Relaxed surfaces of SrSi9 (R-3m)

Miller indices refer to the conventional cell with roughly a = 3.9 Å, c = 97.5 Å. A slab's termination, or an adsorbate's site, needn't be the most stable one. Unless it was free, the lattice is the bulk crystal's, which may come from another functional.

A (0001) slab (36 Si and 4 Sr atoms), relaxed in r2SCAN with the first 30 atoms held:
40
Lattice="3.882 0 0 0 6.7239 0 0 0 47.909" pbc="T T F"
Sr 0 0 12.894
Sr 1.941 3.362 12.894
Si 0 2.241 15.16
Si 1.941 5.603 15.16
Si 1.941 1.121 15.981
Si 0 4.483 15.981
Si 1.941 1.121 18.34
Si 0 4.483 18.34
Si 0 0 19.105
Si 1.941 3.362 19.105
Si 0 0 21.466
Si 1.941 3.362 21.466
Si 0 2.241 22.239
Si 1.941 5.603 22.239
Si 0 2.241 24.598
Si 1.941 5.603 24.598
Si 1.941 1.121 25.372
Si 0 4.483 25.372
Si 1.941 1.121 27.731
Si 0 4.483 27.731
Si 0 0 28.505
Si 1.941 3.362 28.505
Si 0 0 30.864
Si 1.941 3.362 30.864
Si 0 2.241 31.637
Si 1.941 5.603 31.637
Si 0 2.241 33.998
Si 1.941 5.603 33.998
Si 1.941 1.121 34.764
Si 0 4.483 34.764
Sr 0 6.663 7.841
Si 0 2.26 9.765
Si 1.941 5.599 9.915
Si 1.941 1.148 10.679
Si 0 4.461 10.656
Si 1.941 1.067 37.121
Si 0 4.514 37.124
Si 1.941 3.368 37.838
Si 0 6.688 38.024
Sr 0 2.315 39.848

A (0001) slab (18 Si and 2 Sr atoms), relaxed in r2SCAN with the first 14 atoms held:
20
Lattice="3.882 0 0 -1.941 3.3619 0 0 0 45.7077" pbc="T T F"
Si 0 0 12.959
Si 0 2.241 13.78
Si 0 2.241 16.138
Si 1.941 1.121 16.904
Si 1.941 1.121 19.265
Si 0 0 20.038
Si 0 0 22.397
Si 0 2.241 23.171
Si 0 2.241 25.53
Si 1.941 1.121 26.304
Si 1.941 1.121 28.662
Si 0 0 29.436
Si 0 0 31.796
Si 0 2.241 32.562
Si 0 0 7.782
Si 0 2.241 8.383
Sr 1.941 1.121 10.684
Si 0 2.241 34.922
Si 1.941 1.121 35.741
Sr 0 0 37.97
